Relaxed structures from a DFT study of the reaction Te (adatom) + Si (top layer) → Te (top layer) + Si (adatom) (an adatom's exchange into the top layer) on clean Si(001)-2×1, strained by −3.0% in its plane

They can include metastable forms and reference structures, such as a clean host or a free molecule. Learned potentials proposed many of the starting structures, and made any amorphous part.

A slab (H32Si112Te), relaxed in r2SCAN+rVV10 with the first 64 atoms held:
145
Lattice="14.9135 0 0 0 14.9135 0 0 0 25" pbc="T T F"
H 1.864 0.753 6
H 5.593 0.753 6
H 9.321 0.753 6
H 13.049 0.753 6
H 1.864 2.975 6
H 5.593 2.975 6
H 9.321 2.975 6
H 13.049 2.975 6
H 1.864 4.482 6
H 5.593 4.482 6
H 9.321 4.482 6
H 13.049 4.482 6
H 1.864 6.704 6
H 5.593 6.704 6
H 9.321 6.704 6
H 13.049 6.704 6
H 1.864 8.21 6
H 5.593 8.21 6
H 9.321 8.21 6
H 13.049 8.21 6
H 1.864 10.432 6
H 5.593 10.432 6
H 9.321 10.432 6
H 13.049 10.432 6
H 1.864 11.938 6
H 5.593 11.938 6
H 9.321 11.938 6
H 13.049 11.938 6
H 1.864 14.16 6
H 5.593 14.16 6
H 9.321 14.16 6
H 13.049 14.16 6
Si 1.864 1.864 6.993
Si 5.593 1.864 6.993
Si 9.321 1.864 6.993
Si 13.049 1.864 6.993
Si 1.864 5.593 6.993
Si 5.593 5.593 6.993
Si 9.321 5.593 6.993
Si 13.049 5.593 6.993
Si 1.864 9.321 6.993
Si 5.593 9.321 6.993
Si 9.321 9.321 6.993
Si 13.049 9.321 6.993
Si 1.864 13.049 6.993
Si 5.593 13.049 6.993
Si 9.321 13.049 6.993
Si 13.049 13.049 6.993
Si 0 1.864 8.38
Si 3.728 1.864 8.38
Si 7.457 1.864 8.38
Si 11.185 1.864 8.38
Si 0 5.593 8.38
Si 3.728 5.593 8.38
Si 7.457 5.593 8.38
Si 11.185 5.593 8.38
Si 0 9.321 8.38
Si 3.728 9.321 8.38
Si 7.457 9.321 8.38
Si 11.185 9.321 8.38
Si 0 13.049 8.38
Si 3.728 13.049 8.38
Si 7.457 13.049 8.38
Si 11.185 13.049 8.38
Si 3.79 0 9.77
Si 7.44 0 9.768
Si 11.244 0 9.773
Si 14.891 0 9.769
Si 3.748 3.727 9.763
Si 7.397 3.728 9.768
Si 11.206 3.725 9.76
Si 14.858 3.726 9.765
Si 3.794 7.457 9.773
Si 7.437 7.457 9.771
Si 11.229 7.457 9.777
Si 14.892 7.457 9.768
Si 3.748 11.187 9.763
Si 7.398 11.186 9.768
Si 11.208 11.187 9.759
Si 14.859 11.188 9.765
Si 1.885 0.001 11.063
Si 1.844 3.729 11.062
Si 9.305 3.727 11.057
Si 1.887 7.458 11.064
Si 9.332 7.455 11.089
Si 1.845 11.187 11.063
Si 9.306 11.181 11.056
Si 9.343 14.912 11.073
Si 5.622 0 11.246
Si 5.561 3.726 11.24
Si 13.025 3.716 11.233
Si 13.067 7.457 11.244
Si 5.562 11.188 11.24
Si 13.026 11.197 11.233
Si 13.074 0 11.253
Si 5.623 7.457 11.259
Si 1.861 1.866 12.426
Si 9.313 1.868 12.432
Si 1.865 5.592 12.426
Si 9.286 5.576 12.433
Si 1.867 9.323 12.426
Si 9.286 9.334 12.434
Si 9.316 13.04 12.428
Si 1.863 13.051 12.427
Si 5.591 1.865 12.674
Si 13.043 1.867 12.684
Si 5.594 5.578 12.68
Si 13.073 5.579 12.656
Si 5.595 9.337 12.679
Si 13.073 9.335 12.656
Si 5.592 13.05 12.675
Si 13.044 13.047 12.684
Si 11.113 5.573 13.936
Si 11.113 9.343 13.937
Si 3.639 1.749 13.976
Si 11.088 1.742 13.989
Si 0.086 1.982 13.978
Si 7.536 1.987 13.987
Si 0.093 5.466 13.979
Si 7.543 5.455 13.982
Si 3.642 5.71 13.976
Si 3.643 9.207 13.976
Si 0.094 9.444 13.978
Si 7.543 9.46 13.983
Si 0.087 12.928 13.979
Si 7.54 12.928 13.982
Si 3.64 13.168 13.978
Si 11.088 13.174 13.988
Si 8.444 0.002 14.713
Si 2.735 3.731 14.721
Si 0.989 7.455 14.715
Si 2.738 11.186 14.725
Si 0.991 14.911 14.719
Si 10.118 3.674 14.765
Si 10.118 11.243 14.764
Si 8.067 7.458 15.034
Si 10.405 7.458 15.072
Si 3.193 0.002 15.512
Si 10.644 0.001 15.52
Si 0.533 3.724 15.52
Si 3.191 7.458 15.509
Si 0.535 11.186 15.52
Si 7.923 3.725 15.554
Si 7.924 11.193 15.553
Te 9.243 7.456 17.288

A slab (H32Si112Te), relaxed in r2SCAN+rVV10 with the first 64 atoms held:
145
Lattice="14.9135 0 0 0 14.9135 0 0 0 25" pbc="T T F"
H 1.864 0.753 6
H 5.593 0.753 6
H 9.321 0.753 6
H 13.049 0.753 6
H 1.864 2.975 6
H 5.593 2.975 6
H 9.321 2.975 6
H 13.049 2.975 6
H 1.864 4.482 6
H 5.593 4.482 6
H 9.321 4.482 6
H 13.049 4.482 6
H 1.864 6.704 6
H 5.593 6.704 6
H 9.321 6.704 6
H 13.049 6.704 6
H 1.864 8.21 6
H 5.593 8.21 6
H 9.321 8.21 6
H 13.049 8.21 6
H 1.864 10.432 6
H 5.593 10.432 6
H 9.321 10.432 6
H 13.049 10.432 6
H 1.864 11.938 6
H 5.593 11.938 6
H 9.321 11.938 6
H 13.049 11.938 6
H 1.864 14.16 6
H 5.593 14.16 6
H 9.321 14.16 6
H 13.049 14.16 6
Si 1.864 1.864 6.993
Si 5.593 1.864 6.993
Si 9.321 1.864 6.993
Si 13.049 1.864 6.993
Si 1.864 5.593 6.993
Si 5.593 5.593 6.993
Si 9.321 5.593 6.993
Si 13.049 5.593 6.993
Si 1.864 9.321 6.993
Si 5.593 9.321 6.993
Si 9.321 9.321 6.993
Si 13.049 9.321 6.993
Si 1.864 13.049 6.993
Si 5.593 13.049 6.993
Si 9.321 13.049 6.993
Si 13.049 13.049 6.993
Si 0 1.864 8.38
Si 3.728 1.864 8.38
Si 7.457 1.864 8.38
Si 11.185 1.864 8.38
Si 0 5.593 8.38
Si 3.728 5.593 8.38
Si 7.457 5.593 8.38
Si 11.185 5.593 8.38
Si 0 9.321 8.38
Si 3.728 9.321 8.38
Si 7.457 9.321 8.38
Si 11.185 9.321 8.38
Si 0 13.049 8.38
Si 3.728 13.049 8.38
Si 7.457 13.049 8.38
Si 11.185 13.049 8.38
Si 7.448 7.467 9.739
Si 3.781 0.002 9.777
Si 7.425 0.005 9.779
Si 14.905 0.002 9.779
Si 3.737 3.73 9.768
Si 7.415 3.721 9.76
Si 11.193 3.724 9.759
Si 14.846 3.727 9.77
Si 3.775 7.456 9.765
Si 11.25 7.458 9.758
Si 14.893 7.46 9.767
Si 3.75 11.179 9.773
Si 7.405 11.183 9.777
Si 11.208 11.187 9.761
Si 14.87 11.179 9.782
Si 11.244 14.912 9.767
Si 9.342 7.455 11.037
Si 1.894 0.015 11.101
Si 9.342 0.003 11.065
Si 1.829 3.703 11.076
Si 9.302 3.733 11.079
Si 1.879 7.435 11.078
Si 1.858 11.159 11.102
Si 9.313 11.178 11.074
Si 5.582 3.698 11.208
Si 13.002 3.71 11.231
Si 5.635 7.497 11.191
Si 13.07 7.456 11.238
Si 13.021 11.192 11.238
Si 13.075 14.908 11.242
Si 5.6 0.031 11.269
Si 5.567 11.2 11.253
Si 9.313 1.864 12.44
Si 1.77 5.572 12.438
Si 9.303 5.618 12.415
Si 9.34 9.295 12.412
Si 1.874 13.04 12.442
Si 9.327 13.05 12.426
Si 1.887 1.877 12.486
Si 5.646 5.61 12.537
Si 1.899 9.271 12.479
Si 12.98 5.58 12.638
Si 5.542 1.895 12.727
Si 13.038 1.852 12.673
Si 5.61 9.323 12.675
Si 13.024 9.328 12.658
Si 13.05 13.048 12.682
Si 5.586 13.068 12.681
Si 3.689 5.614 13.749
Si 7.543 5.446 13.904
Si 7.595 9.481 13.911
Si 11.094 1.744 13.99
Si 0.068 1.975 13.977
Si 7.523 1.986 13.977
Si 14.889 5.384 13.965
Si 11.051 5.717 13.963
Si 3.699 9.216 14.038
Si 11.083 9.187 13.976
Si 0.058 9.437 13.966
Si 0.094 12.931 13.979
Si 7.546 12.953 13.963
Si 3.647 13.2 14.002
Si 11.098 13.171 13.986
Si 3.597 1.914 14.086
Si 0.985 0.007 14.735
Si 8.446 0.017 14.729
Si 10.162 3.722 14.703
Si 0.784 7.39 14.676
Si 10.186 11.186 14.703
Si 2.76 11.21 14.758
Si 2.806 3.86 15.205
Si 3.046 7.325 15.302
Si 10.647 0 15.523
Si 3.181 0.05 15.51
Si 0.433 3.704 15.54
Si 7.951 3.745 15.483
Te 7.959 7.458 15.468
Si 0.544 11.174 15.501
Si 7.981 11.195 15.479
Si 10.713 7.448 15.568
Si 4.3 5.447 16.059
